Relaxed structures from a DFT study of interstitial Ti in Si (Fd-3m)

They can include metastable forms and reference structures, such as a clean host or a free molecule. Learned potentials proposed many of the starting structures, and made any amorphous part.

A periodic cell (Si216Ti, net moment 2 μB), relaxed in HSE06:
217
Lattice="16.3327 0 0 0 0 16.3327 0 -16.3327 0" pbc="T T T"
Si 0.68 -15.651 0.681
Si 6.124 -15.652 0.683
Si 11.569 -15.653 0.68
Si 3.402 -12.93 0.68
Si 8.847 -12.929 0.683
Si 14.291 -12.93 0.681
Si 0.681 -10.208 0.681
Si 6.124 -10.206 0.678
Si 11.57 -10.208 0.681
Si 3.403 -7.486 0.68
Si 8.847 -7.487 0.683
Si 14.292 -7.486 0.68
Si 0.683 -4.764 0.678
Si 6.125 -4.764 0.681
Si 11.57 -4.764 0.683
Si 3.401 -2.042 0.683
Si 8.847 -2.041 0.682
Si 14.292 -2.042 0.683
Si 4.763 -14.291 2.041
Si 10.209 -14.29 2.041
Si 15.652 -14.291 2.042
Si 2.041 -11.569 2.042
Si 7.486 -11.564 2.037
Si 12.93 -11.569 2.042
Si 10.207 -8.851 2.04
Si 4.764 -8.847 2.041
Si 15.652 -8.847 2.042
Si 2.042 -6.125 2.041
Si 7.485 -6.125 2.042
Si 12.93 -6.125 2.041
Si 4.763 -3.404 2.042
Si 10.207 -3.403 2.042
Si 15.657 -3.402 2.037
Si 2.038 -0.682 2.04
Si 7.486 -0.682 2.042
Si 12.931 -0.679 2.041
Si 3.398 -15.651 3.398
Si 8.851 -15.654 3.399
Si 14.291 -15.651 3.402
Si 0.68 -12.93 3.403
Si 6.124 -12.922 3.395
Si 11.57 -12.93 3.403
Si 3.402 -10.208 3.402
Si 8.847 -10.21 3.401
Si 14.291 -10.208 3.403
Si 0.681 -7.486 3.402
Si 6.124 -7.487 3.402
Si 11.57 -7.491 3.398
Si 3.401 -4.764 3.402
Si 8.842 -4.761 3.402
Si 14.299 -4.765 3.395
Si 0.678 -2.042 3.401
Si 6.128 -2.046 3.402
Si 11.567 -2.038 3.399
Si 7.498 -14.275 4.748
Si 12.946 -3.391 4.748
Si 2.041 -14.292 4.764
Si 12.931 -14.29 4.762
Si 4.763 -11.569 4.764
Si 10.209 -11.568 4.763
Si 15.652 -11.569 4.764
Si 7.485 -8.852 4.76
Si 2.041 -8.847 4.764
Si 12.93 -8.848 4.764
Si 4.762 -6.127 4.762
Si 10.196 -6.137 4.752
Si 15.653 -6.125 4.764
Si 2.036 -3.404 4.76
Si 7.483 -3.405 4.772
Si 4.751 -0.693 4.752
Si 10.214 -0.675 4.765
Si 15.653 -0.679 4.763
Si 0.681 -15.653 6.125
Si 11.571 -15.65 6.123
Si 6.083 -15.608 6.081
Si 3.398 -12.925 6.124
Si 8.851 -12.926 6.127
Si 14.291 -12.93 6.124
Si 0.68 -10.208 6.124
Si 6.124 -10.211 6.124
Si 11.569 -10.207 6.125
Si 3.402 -7.487 6.125
Si 8.842 -7.492 6.124
Si 14.296 -7.491 6.124
Si 0.678 -4.764 6.124
Si 6.119 -4.769 6.122
Si 11.613 -4.805 6.081
Si 3.397 -2.047 6.124
Si 8.855 -2.034 6.113
Si 14.295 -2.038 6.127
Si 10.259 -3.487 7.435
Si 7.401 -0.629 7.435
Si 4.752 -14.28 7.498
Si 10.214 -14.293 7.48
Si 15.653 -14.29 7.485
Si 2.038 -11.568 7.487
Si 7.486 -11.57 7.487
Si 12.931 -11.568 7.485
Si 4.76 -8.852 7.485
Si 15.653 -8.851 7.487
Si 10.207 -8.846 7.487
Si 2.036 -6.128 7.485
Si 7.474 -6.134 7.474
Si 12.942 -6.137 7.498
Si 4.754 -3.415 7.474
Si 15.651 -3.403 7.487
Si 2.042 -0.681 7.487
Si 12.929 -0.675 7.48
Si 14.295 -15.654 8.843
Si 8.854 -15.64 8.839
Si 0.678 -12.929 8.847
Si 11.567 -12.926 8.843
Si 3.401 -10.211 8.847
Si 8.847 -10.209 8.847
Si 14.292 -10.21 8.847
Si 0.678 -7.487 8.847
Si 6.122 -7.493 8.842
Si 3.396 -4.766 8.842
Si 8.86 -4.83 8.834
Si 0.679 -2.041 8.847
Si 6.058 -2.028 8.834
Si 11.581 -2.034 8.839
Si 3.397 -15.651 8.852
Si 6.128 -12.929 8.852
Si 11.57 -7.492 8.852
Si 14.292 -4.761 8.852
Ti 8.837 -2.051 8.857
Si 2.036 -14.287 10.209
Si 7.483 -14.299 10.211
Si 12.946 -14.275 10.196
Si 4.763 -11.569 10.209
Si 10.207 -11.57 10.208
Si 15.657 -11.564 10.207
Si 12.934 -8.852 10.209
Si 2.042 -8.847 10.207
Si 7.486 -8.848 10.208
Si 4.755 -6.133 10.194
Si 10.219 -6.134 10.22
Si 15.652 -6.125 10.209
Si 2.041 -3.402 10.208
Si 12.922 -3.405 10.211
Si 4.754 -0.669 10.22
Si 15.651 -0.682 10.208
Si 7.439 -3.45 10.255
Si 10.259 -0.629 10.293
Si 0.678 -15.652 11.569
Si 6.119 -15.65 11.574
Si 11.613 -15.608 11.611
Si 3.401 -12.93 11.57
Si 8.842 -12.929 11.566
Si 14.299 -12.922 11.57
Si 0.683 -10.206 11.57
Si 6.125 -10.208 11.569
Si 11.57 -10.211 11.569
Si 3.401 -7.488 11.57
Si 8.852 -7.493 11.572
Si 14.292 -7.487 11.57
Si 0.68 -4.764 11.569
Si 6.093 -4.795 11.6
Si 11.572 -4.769 11.574
Si 3.396 -2.037 11.572
Si 8.86 -2.028 11.636
Si 14.292 -2.046 11.566
Si 4.762 -14.289 12.932
Si 10.196 -14.28 12.942
Si 15.653 -14.291 12.93
Si 2.042 -11.568 12.93
Si 7.485 -11.569 12.931
Si 12.93 -11.569 12.93
Si 10.209 -8.852 12.934
Si 4.764 -8.847 12.93
Si 15.653 -8.847 12.93
Si 2.041 -6.124 12.93
Si 7.499 -6.133 12.939
Si 12.932 -6.127 12.932
Si 4.755 -3.389 12.939
Si 10.219 -3.415 12.94
Si 15.652 -3.404 12.931
Si 2.036 -0.679 12.934
Si 7.474 -0.669 12.94
Si 12.942 -0.693 12.942
Si 3.402 -15.653 14.292
Si 8.842 -15.651 14.297
Si 14.296 -15.651 14.296
Si 0.681 -12.93 14.292
Si 6.124 -12.93 14.293
Si 11.57 -12.925 14.296
Si 3.403 -10.208 14.291
Si 8.847 -10.211 14.293
Si 14.292 -10.208 14.292
Si 0.681 -7.486 14.291
Si 6.124 -7.488 14.293
Si 11.569 -7.487 14.292
Si 3.401 -4.764 14.293
Si 8.852 -4.766 14.298
Si 14.292 -4.764 14.293
Si 0.678 -2.042 14.293
Si 6.122 -2.037 14.298
Si 11.57 -2.047 14.297
Si 2.041 -14.291 15.652
Si 7.485 -14.287 15.658
Si 12.93 -14.292 15.653
Si 4.764 -11.568 15.652
Si 10.207 -11.568 15.656
Si 15.652 -11.569 15.652
Si 2.042 -8.847 15.652
Si 7.487 -8.847 15.652
Si 12.93 -8.847 15.652
Si 4.764 -6.124 15.653
Si 10.209 -6.128 15.658
Si 15.653 -6.125 15.652
Si 2.042 -3.401 15.652
Si 7.486 -3.402 15.653
Si 12.934 -3.404 15.658
Si 4.76 -0.679 15.658
Si 10.207 -0.681 15.652
Si 15.653 -0.682 15.656

A periodic cell (Si216Ti, charge +1, net moment 3 μB), relaxed in HSE06:
217
Lattice="16.3327 0 0 0 0 16.3327 0 -16.3327 0" pbc="T T T"
Si 0.681 -15.65 0.68
Si 6.124 -15.651 0.681
Si 11.57 -15.651 0.68
Si 3.402 -12.929 0.68
Si 8.847 -12.928 0.68
Si 14.293 -12.929 0.681
Si 0.681 -10.208 0.68
Si 6.123 -10.208 0.68
Si 11.571 -10.208 0.68
Si 3.402 -7.487 0.681
Si 8.847 -7.488 0.68
Si 14.293 -7.487 0.68
Si 0.681 -4.765 0.68
Si 6.124 -4.765 0.68
Si 11.571 -4.765 0.681
Si 3.401 -2.041 0.68
Si 8.847 -2.042 0.68
Si 14.293 -2.042 0.68
Si 4.763 -14.29 2.039
Si 10.21 -14.288 2.038
Si 15.653 -14.29 2.041
Si 2.042 -11.569 2.041
Si 7.487 -11.566 2.038
Si 12.932 -11.568 2.041
Si 10.208 -8.85 2.038
Si 4.763 -8.848 2.041
Si 15.653 -8.847 2.041
Si 2.041 -6.126 2.041
Si 7.484 -6.128 2.038
Si 12.932 -6.126 2.039
Si 4.761 -3.405 2.038
Si 10.209 -3.403 2.039
Si 15.656 -3.402 2.038
Si 2.039 -0.681 2.038
Si 7.486 -0.68 2.039
Si 12.934 -0.678 2.038
Si 8.849 -15.651 3.395
Si 14.293 -15.651 3.401
Si 3.395 -15.649 3.395
Si 0.68 -12.929 3.401
Si 6.122 -12.923 3.395
Si 11.57 -12.928 3.401
Si 3.402 -10.207 3.401
Si 8.847 -10.208 3.401
Si 14.293 -10.208 3.401
Si 0.681 -7.487 3.401
Si 6.124 -7.488 3.401
Si 11.573 -7.493 3.395
Si 3.401 -4.764 3.401
Si 8.845 -4.765 3.395
Si 14.299 -4.767 3.395
Si 0.681 -2.041 3.401
Si 6.124 -2.043 3.395
Si 11.571 -2.04 3.395
Si 7.498 -14.275 4.747
Si 10.197 -6.141 4.747
Si 12.947 -3.391 4.747
Si 4.748 -0.692 4.747
Si 2.04 -14.29 4.762
Si 12.935 -14.286 4.759
Si 4.763 -11.567 4.762
Si 10.21 -11.566 4.76
Si 15.653 -11.568 4.762
Si 2.041 -8.847 4.762
Si 7.484 -8.85 4.76
Si 12.932 -8.849 4.762
Si 4.759 -6.129 4.759
Si 15.654 -6.126 4.762
Si 2.039 -3.405 4.76
Si 7.474 -3.414 4.755
Si 10.22 -0.669 4.755
Si 15.656 -0.678 4.76
Si 0.681 -15.651 6.123
Si 6.074 -15.601 6.074
Si 11.575 -15.646 6.119
Si 3.395 -12.922 6.121
Si 8.849 -12.922 6.123
Si 14.293 -12.928 6.124
Si 0.681 -10.208 6.123
Si 6.124 -10.208 6.123
Si 11.571 -10.207 6.123
Si 3.401 -7.487 6.124
Si 8.845 -7.493 6.123
Si 14.299 -7.493 6.121
Si 0.68 -4.765 6.123
Si 6.119 -4.769 6.119
Si 11.62 -4.815 6.073
Si 3.395 -2.043 6.123
Si 8.847 -2.041 6.079
Si 14.299 -2.04 6.123
Si 10.275 -3.469 7.419
Si 7.42 -0.614 7.419
Si 4.748 -14.275 7.497
Si 10.22 -14.283 7.474
Si 15.656 -14.288 7.483
Si 2.039 -11.566 7.486
Si 7.486 -11.566 7.485
Si 12.934 -11.566 7.483
Si 15.656 -8.85 7.486
Si 4.761 -8.85 7.483
Si 10.209 -8.849 7.485
Si 2.039 -6.128 7.483
Si 7.474 -6.133 7.474
Si 12.947 -6.141 7.497
Si 4.756 -3.414 7.474
Si 15.655 -3.403 7.485
Si 2.039 -0.68 7.485
Si 12.939 -0.669 7.474
Si 3.395 -15.651 8.848
Si 14.299 -15.651 8.845
Si 8.847 -15.607 8.847
Si 0.681 -12.928 8.847
Si 6.124 -12.922 8.848
Si 11.57 -12.922 8.845
Si 3.401 -10.208 8.847
Si 8.847 -10.208 8.847
Si 14.293 -10.208 8.847
Si 0.681 -7.488 8.847
Si 6.124 -7.493 8.845
Si 11.57 -7.493 8.848
Si 3.395 -4.765 8.845
Si 8.847 -4.809 8.847
Si 14.299 -4.765 8.848
Si 0.681 -2.041 8.847
Si 6.08 -2.042 8.847
Ti 8.847 -2.042 8.847
Si 11.615 -2.041 8.847
Si 2.039 -14.288 10.21
Si 7.474 -14.283 10.219
Si 12.947 -14.275 10.196
Si 4.761 -11.566 10.21
Si 10.208 -11.566 10.208
Si 15.656 -11.566 10.207
Si 2.039 -8.85 10.207
Si 7.486 -8.849 10.208
Si 12.933 -8.85 10.21
Si 4.748 -6.141 10.196
Si 10.22 -6.133 10.22
Si 15.656 -6.128 10.21
Si 2.039 -3.403 10.208
Si 12.939 -3.414 10.219
Si 4.756 -0.669 10.219
Si 15.655 -0.68 10.208
Si 7.42 -3.469 10.274
Si 10.275 -0.614 10.274
Si 0.68 -15.651 11.57
Si 6.119 -15.646 11.574
Si 11.62 -15.601 11.62
Si 3.401 -12.928 11.57
Si 8.845 -12.922 11.57
Si 14.299 -12.923 11.572
Si 0.681 -10.208 11.571
Si 6.124 -10.207 11.57
Si 11.571 -10.208 11.57
Si 3.395 -7.493 11.572
Si 8.849 -7.493 11.57
Si 14.293 -7.488 11.57
Si 0.681 -4.765 11.57
Si 6.074 -4.815 11.62
Si 11.575 -4.769 11.575
Si 3.395 -2.04 11.57
Si 8.847 -2.042 11.614
Si 14.299 -2.043 11.57
Si 4.759 -14.286 12.934
Si 10.197 -14.275 12.946
Si 15.654 -14.29 12.931
Si 2.041 -11.568 12.931
Si 7.484 -11.566 12.933
Si 12.931 -11.567 12.931
Si 4.763 -8.849 12.931
Si 10.21 -8.85 12.933
Si 15.653 -8.848 12.931
Si 2.04 -6.126 12.931
Si 7.498 -6.141 12.946
Si 12.935 -6.129 12.934
Si 4.748 -3.391 12.946
Si 10.22 -3.414 12.938
Si 15.656 -3.405 12.933
Si 2.039 -0.678 12.933
Si 7.474 -0.669 12.938
Si 12.947 -0.692 12.946
Si 3.401 -15.651 14.293
Si 8.845 -15.651 14.299
Si 14.299 -15.649 14.298
Si 0.681 -12.929 14.292
Si 6.124 -12.928 14.293
Si 11.573 -12.922 14.298
Si 3.402 -10.208 14.292
Si 8.847 -10.208 14.293
Si 14.293 -10.207 14.292
Si 0.68 -7.487 14.292
Si 6.122 -7.493 14.298
Si 11.57 -7.487 14.293
Si 3.395 -4.767 14.299
Si 8.849 -4.765 14.299
Si 14.293 -4.765 14.293
Si 0.681 -2.041 14.293
Si 6.124 -2.04 14.299
Si 11.57 -2.043 14.299
Si 2.041 -14.29 15.653
Si 7.484 -14.288 15.655
Si 12.931 -14.29 15.654
Si 4.763 -11.568 15.653
Si 10.208 -11.566 15.655
Si 15.653 -11.569 15.652
Si 7.487 -8.85 15.655
Si 2.042 -8.847 15.652
Si 12.932 -8.847 15.653
Si 4.763 -6.126 15.654
Si 10.211 -6.128 15.655
Si 15.653 -6.126 15.653
Si 2.039 -3.402 15.655
Si 7.486 -3.403 15.655
Si 12.934 -3.405 15.655
Si 4.761 -0.678 15.655
Si 10.208 -0.68 15.655
Si 15.656 -0.681 15.655

A periodic cell (Si216Ti, charge +2, net moment 2 μB), relaxed in HSE06:
217
Lattice="16.3327 0 0 0 0 16.3327 0 -16.3327 0" pbc="T T T"
Si 6.119 -15.651 0.681
Si 0.7 -15.634 0.699
Si 3.407 -12.925 0.684
Si 8.819 -12.902 0.666
Si 14.304 -12.924 0.692
Si 0.683 -10.206 0.685
Si 6.117 -10.2 0.68
Si 11.568 -10.202 0.681
Si 3.403 -7.486 0.68
Si 8.842 -7.49 0.684
Si 14.292 -7.491 0.681
Si 0.693 -4.776 0.67
Si 6.123 -4.766 0.685
Si 11.551 -4.783 0.699
Si 8.841 -2.055 0.692
Si 14.371 -2.121 0.715
Si 3.408 -2.043 0.681
Si 11.466 -15.549 0.783
Si 4.763 -14.289 2.044
Si 15.661 -14.284 2.049
Si 2.044 -11.567 2.043
Si 7.471 -11.554 2.049
Si 12.929 -11.56 2.041
Si 4.76 -8.843 2.045
Si 10.205 -8.847 2.044
Si 15.654 -8.847 2.044
Si 2.046 -6.129 2.048
Si 7.483 -6.128 2.043
Si 12.931 -6.137 2.045
Si 4.764 -3.405 2.044
Si 10.201 -3.411 2.049
Si 2.054 -0.682 2.045
Si 7.477 -0.679 2.041
Si 10.12 -14.203 2.13
Si 15.703 -3.453 2.107
Si 12.912 -0.662 2.073
Si 8.819 -15.667 3.431
Si 3.407 -15.649 3.407
Si 14.304 -15.64 3.408
Si 0.688 -12.924 3.409
Si 6.12 -12.927 3.405
Si 11.584 -12.902 3.431
Si 3.403 -10.206 3.405
Si 8.844 -10.203 3.405
Si 14.295 -10.207 3.405
Si 0.682 -7.488 3.405
Si 6.123 -7.486 3.405
Si 11.566 -7.49 3.407
Si 3.405 -4.765 3.405
Si 8.84 -4.772 3.409
Si 14.276 -4.784 3.424
Si 11.557 -2.055 3.408
Si 0.701 -2.027 3.424
Si 6.124 -2.045 3.405
Si 2.044 -14.29 4.766
Si 7.47 -14.283 4.779
Si 12.929 -14.292 4.773
Si 4.762 -11.566 4.767
Si 10.2 -11.554 4.779
Si 15.654 -11.567 4.765
Si 2.043 -8.847 4.766
Si 7.483 -8.845 4.767
Si 12.93 -8.849 4.765
Si 4.764 -6.126 4.766
Si 10.207 -6.127 4.766
Si 15.657 -6.134 4.773
Si 2.05 -3.408 4.774
Si 7.484 -3.405 4.765
Si 12.931 -3.403 4.773
Si 4.766 -0.681 4.765
Si 10.209 -0.679 4.773
Si 15.652 -0.681 4.773
Si 6.117 -15.653 6.133
Si 11.568 -15.651 6.13
Si 0.683 -15.648 6.127
Si 3.403 -12.928 6.127
Si 8.844 -12.927 6.13
Si 14.295 -12.927 6.126
Si 0.682 -10.207 6.126
Si 6.124 -10.207 6.126
Si 11.57 -10.2 6.133
Si 3.403 -7.486 6.125
Si 8.845 -7.486 6.127
Si 14.29 -7.491 6.127
Si 0.682 -4.765 6.128
Si 6.124 -4.765 6.126
Si 11.565 -4.766 6.127
Si 3.408 -2.041 6.127
Si 8.844 -2.045 6.126
Si 14.292 -2.042 6.13
Si 4.76 -14.288 7.49
Si 10.205 -14.289 7.486
Si 15.654 -14.288 7.486
Si 2.043 -11.567 7.486
Si 7.483 -11.566 7.488
Si 12.93 -11.568 7.484
Si 4.763 -8.846 7.486
Si 10.205 -8.843 7.49
Si 15.654 -8.847 7.485
Si 2.044 -6.127 7.486
Si 7.484 -6.126 7.486
Si 12.93 -6.127 7.484
Si 4.764 -3.405 7.485
Si 10.205 -3.405 7.486
Si 15.654 -3.405 7.487
Si 2.044 -0.68 7.484
Si 7.485 -0.681 7.484
Si 12.93 -0.681 7.486
Si 3.403 -15.652 8.847
Si 14.292 -15.652 8.841
Si 8.842 -15.649 8.842
Si 0.682 -12.928 8.845
Si 6.123 -12.928 8.847
Si 11.566 -12.925 8.842
Si 3.403 -10.207 8.846
Si 8.845 -10.206 8.847
Si 14.29 -10.205 8.842
Si 0.683 -7.488 8.845
Si 6.124 -7.486 8.846
Si 11.569 -7.486 8.847
Si 3.405 -4.766 8.845
Si 8.845 -4.765 8.845
Si 14.294 -4.77 8.842
Si 0.687 -2.045 8.842
Si 6.122 -2.041 8.842
Si 11.569 -2.043 8.841
Si 2.046 -14.285 10.203
Si 7.483 -14.29 10.205
Si 12.931 -14.288 10.195
Si 4.764 -11.567 10.207
Si 10.207 -11.567 10.205
Si 15.657 -11.559 10.199
Si 2.044 -8.846 10.206
Si 7.484 -8.847 10.207
Si 12.93 -8.849 10.205
Si 4.763 -6.127 10.206
Si 10.202 -6.129 10.203
Si 15.654 -6.129 10.204
Si 2.046 -3.404 10.204
Si 7.476 -3.408 10.199
Si 12.929 -3.408 10.195
Si 4.766 -0.68 10.205
Si 10.205 -0.682 10.195
Si 15.657 -0.679 10.195
Si 11.551 -15.634 11.55
Si 14.277 -12.909 11.549
Si 14.313 -2.064 11.547
Si 8.826 -2.027 11.549
Si 0.693 -15.663 11.556
Si 6.123 -15.648 11.567
Si 3.405 -12.928 11.568
Si 8.84 -12.924 11.561
Si 0.682 -10.204 11.567
Si 6.124 -10.207 11.568
Si 11.565 -10.206 11.567
Si 3.405 -7.488 11.567
Si 8.845 -7.488 11.568
Si 14.294 -7.491 11.563
Si 0.691 -4.774 11.559
Si 6.121 -4.765 11.567
Si 11.58 -4.776 11.556
Si 3.408 -2.045 11.563
Si 4.764 -14.288 12.928
Si 10.201 -14.284 12.921
Si 15.703 -14.226 12.88
Si 2.05 -11.559 12.925
Si 7.484 -11.567 12.928
Si 12.931 -11.559 12.93
Si 4.764 -8.847 12.928
Si 10.205 -8.847 12.928
Si 15.654 -8.846 12.928
Si 2.046 -6.129 12.929
Si 7.476 -6.134 12.925
Si 12.929 -6.137 12.925
Si 10.143 -3.454 12.879
Si 4.763 -3.405 12.928
Si 15.664 -3.415 12.918
Si 2.054 -0.679 12.925
Si 7.476 -0.681 12.93
Si 12.933 -0.684 12.857
Si 14.371 -15.617 14.212
Si 11.534 -2.121 14.211
Si 3.408 -15.652 14.29
Si 8.841 -15.64 14.278
Si 0.7 -12.909 14.306
Si 6.124 -12.927 14.287
Si 11.557 -12.924 14.278
Si 3.407 -10.205 14.292
Si 8.844 -10.207 14.287
Si 14.292 -10.203 14.29
Si 0.687 -7.491 14.288
Si 6.122 -7.491 14.292
Si 11.569 -7.491 14.29
Si 3.408 -4.77 14.288
Si 8.826 -4.784 14.306
Si 14.313 -4.786 14.269
Si 0.703 -2.064 14.269
Si 6.119 -2.042 14.29
Si 12.933 -3.476 15.649
Si 15.726 -0.684 15.649
Si 2.054 -14.288 15.651
Si 7.477 -14.292 15.653
Si 12.912 -14.26 15.671
Si 4.766 -11.568 15.652
Si 10.209 -11.56 15.653
Si 15.652 -11.559 15.651
Si 2.044 -8.849 15.653
Si 7.485 -8.849 15.652
Si 12.93 -8.847 15.652
Si 4.766 -6.127 15.653
Si 10.205 -6.137 15.651
Si 15.657 -6.137 15.653
Si 2.054 -3.408 15.653
Si 7.476 -3.403 15.651
Si 4.764 -0.681 15.652
Si 10.176 -0.662 15.671
Ti 12.917 -0.668 15.665

A periodic cell (Si216Ti, charge +2, net moment 2 μB), relaxed in HSE06:
217
Lattice="16.3327 0 0 0 0 16.3327 0 -16.3327 0" pbc="T T T"
Si 0.681 -15.65 0.68
Si 6.122 -15.65 0.68
Si 11.571 -15.65 0.681
Si 3.401 -12.929 0.68
Si 8.847 -12.928 0.678
Si 14.293 -12.928 0.68
Si 0.68 -10.208 0.68
Si 6.122 -10.212 0.684
Si 11.571 -10.207 0.68
Si 3.4 -7.489 0.682
Si 8.847 -7.487 0.678
Si 14.293 -7.488 0.68
Si 0.677 -4.767 0.684
Si 6.122 -4.766 0.68
Si 11.571 -4.766 0.68
Si 3.402 -2.042 0.678
Si 8.847 -2.042 0.68
Si 14.294 -2.042 0.678
Si 4.762 -14.29 2.039
Si 10.211 -14.285 2.036
Si 15.655 -14.289 2.039
Si 2.041 -11.568 2.04
Si 7.486 -11.569 2.041
Si 12.933 -11.567 2.039
Si 4.762 -8.849 2.041
Si 10.207 -8.849 2.036
Si 15.653 -8.848 2.04
Si 2.04 -6.127 2.041
Si 7.483 -6.13 2.037
Si 12.931 -6.127 2.039
Si 4.759 -3.406 2.037
Si 10.21 -3.403 2.036
Si 15.652 -3.402 2.041
Si 2.039 -0.681 2.036
Si 7.486 -0.679 2.035
Si 12.937 -0.678 2.036
Si 14.296 -15.651 3.398
Si 3.393 -15.647 3.393
Si 8.846 -15.647 3.39
Si 0.68 -12.928 3.4
Si 6.119 -12.926 3.398
Si 11.571 -12.926 3.398
Si 3.401 -10.208 3.401
Si 8.847 -10.206 3.4
Si 14.293 -10.208 3.4
Si 0.681 -7.488 3.401
Si 6.124 -7.488 3.399
Si 11.574 -7.496 3.393
Si 3.401 -4.765 3.399
Si 8.848 -4.767 3.39
Si 14.296 -4.77 3.398
Si 0.683 -2.042 3.4
Si 6.122 -2.04 3.39
Si 11.574 -2.043 3.39
Si 10.194 -6.146 4.743
Si 7.468 -3.421 4.744
Si 4.743 -0.695 4.743
Si 10.23 -0.658 4.741
Si 2.038 -14.29 4.762
Si 7.497 -14.278 4.75
Si 12.941 -14.281 4.753
Si 4.762 -11.567 4.762
Si 10.211 -11.564 4.757
Si 15.655 -11.567 4.761
Si 12.932 -8.85 4.762
Si 2.041 -8.848 4.762
Si 7.482 -8.849 4.761
Si 4.757 -6.131 4.755
Si 15.655 -6.127 4.762
Si 2.04 -3.407 4.761
Si 12.943 -3.392 4.75
Si 15.658 -0.678 4.757
Si 0.68 -15.65 6.122
Si 6.06 -15.602 6.074
Si 11.581 -15.64 6.112
Si 3.393 -12.921 6.119
Si 8.846 -12.917 6.119
Si 14.296 -12.926 6.123
Si 0.681 -10.207 6.122
Si 6.122 -10.208 6.122
Si 11.571 -10.209 6.122
Si 3.401 -7.488 6.122
Si 8.848 -7.496 6.124
Si 14.3 -7.496 6.119
Si 0.681 -4.766 6.122
Si 6.118 -4.771 6.115
Si 11.62 -4.829 6.074
Si 3.393 -2.041 6.124
Si 8.85 -2.038 6.051
Si 14.304 -2.043 6.119
Si 10.288 -3.437 7.406
Si 7.451 -0.601 7.405
Si 4.743 -14.271 7.5
Si 10.231 -14.269 7.463
Si 15.658 -14.285 7.482
Si 2.039 -11.564 7.486
Si 7.486 -11.563 7.484
Si 12.937 -11.564 7.482
Si 10.209 -8.852 7.485
Si 4.761 -8.848 7.482
Si 15.657 -8.849 7.486
Si 2.041 -6.127 7.482
Si 7.474 -6.131 7.472
Si 12.95 -6.146 7.5
Si 4.758 -3.415 7.472
Si 15.658 -3.403 7.484
Si 2.037 -0.68 7.485
Si 12.953 -0.658 7.463
Si 3.393 -15.652 8.845
Si 8.851 -15.579 8.843
Si 14.304 -15.647 8.847
Si 0.683 -12.928 8.847
Si 6.122 -12.917 8.845
Si 11.574 -12.918 8.847
Si 3.402 -10.206 8.846
Si 8.847 -10.208 8.846
Si 14.294 -10.206 8.847
Si 0.683 -7.487 8.846
Si 6.126 -7.495 8.847
Si 11.569 -7.496 8.845
Si 3.394 -4.763 8.848
Si 14.304 -4.767 8.845
Si 0.681 -2.042 8.846
Si 11.643 -2.038 8.843
Si 8.829 -4.795 8.865
Si 6.094 -2.06 8.865
Ti 8.834 -2.054 8.86
Si 2.04 -14.289 10.212
Si 7.468 -14.272 10.225
Si 12.943 -14.278 10.197
Si 4.759 -11.565 10.211
Si 10.21 -11.563 10.208
Si 15.652 -11.569 10.207
Si 2.034 -8.855 10.207
Si 7.485 -8.852 10.208
Si 12.933 -8.849 10.212
Si 4.736 -6.153 10.193
Si 10.221 -6.131 10.219
Si 15.657 -6.13 10.211
Si 2.036 -3.404 10.208
Si 12.95 -3.421 10.225
Si 4.758 -0.667 10.219
Si 15.658 -0.679 10.208
Si 10.288 -0.6 10.242
Si 7.383 -3.506 10.31
Si 0.681 -15.65 11.571
Si 6.118 -15.644 11.575
Si 11.62 -15.601 11.634
Si 3.401 -12.927 11.57
Si 8.848 -12.917 11.572
Si 14.296 -12.926 11.574
Si 0.677 -10.212 11.572
Si 6.122 -10.208 11.571
Si 11.571 -10.208 11.571
Si 3.388 -7.501 11.576
Si 8.846 -7.495 11.568
Si 14.294 -7.488 11.57
Si 0.681 -4.766 11.571
Si 11.578 -4.771 11.575
Si 8.829 -2.06 11.599
Si 3.394 -2.043 11.568
Si 14.304 -2.04 11.572
Si 6.037 -4.852 11.657
Si 4.758 -14.283 12.936
Si 15.655 -14.29 12.932
Si 2.04 -11.569 12.932
Si 7.483 -11.565 12.934
Si 12.931 -11.567 12.932
Si 4.761 -8.852 12.932
Si 10.212 -8.848 12.932
Si 15.652 -8.849 12.932
Si 2.037 -6.128 12.932
Si 12.938 -6.131 12.936
Si 10.221 -3.415 12.935
Si 15.657 -3.406 12.934
Si 2.041 -0.677 12.932
Si 7.474 -0.667 12.935
Si 10.194 -14.271 12.951
Si 7.501 -6.153 12.958
Si 4.736 -3.388 12.958
Si 12.95 -0.695 12.95
Si 3.401 -15.65 14.292
Si 8.848 -15.652 14.3
Si 14.3 -15.647 14.3
Si 0.681 -12.929 14.293
Si 6.124 -12.927 14.293
Si 11.574 -12.921 14.3
Si 3.4 -10.21 14.294
Si 8.847 -10.206 14.292
Si 14.293 -10.208 14.293
Si 0.679 -7.489 14.294
Si 6.117 -7.501 14.306
Si 11.571 -7.488 14.292
Si 3.387 -4.771 14.306
Si 8.846 -4.763 14.3
Si 14.294 -4.765 14.293
Si 0.683 -2.042 14.292
Si 6.126 -2.043 14.3
Si 11.569 -2.041 14.3
Si 2.041 -14.29 15.653
Si 7.482 -14.289 15.654
Si 12.932 -14.29 15.655
Si 4.762 -11.569 15.653
Si 10.207 -11.564 15.654
Si 15.653 -11.568 15.652
Si 7.487 -8.855 15.66
Si 2.041 -8.848 15.653
Si 12.932 -8.848 15.653
Si 4.761 -6.128 15.657
Si 10.212 -6.127 15.653
Si 15.652 -6.127 15.653
Si 2.034 -3.402 15.66
Si 7.485 -3.404 15.657
Si 12.933 -3.407 15.654
Si 4.761 -0.677 15.653
Si 10.209 -0.68 15.657
Si 15.657 -0.681 15.654
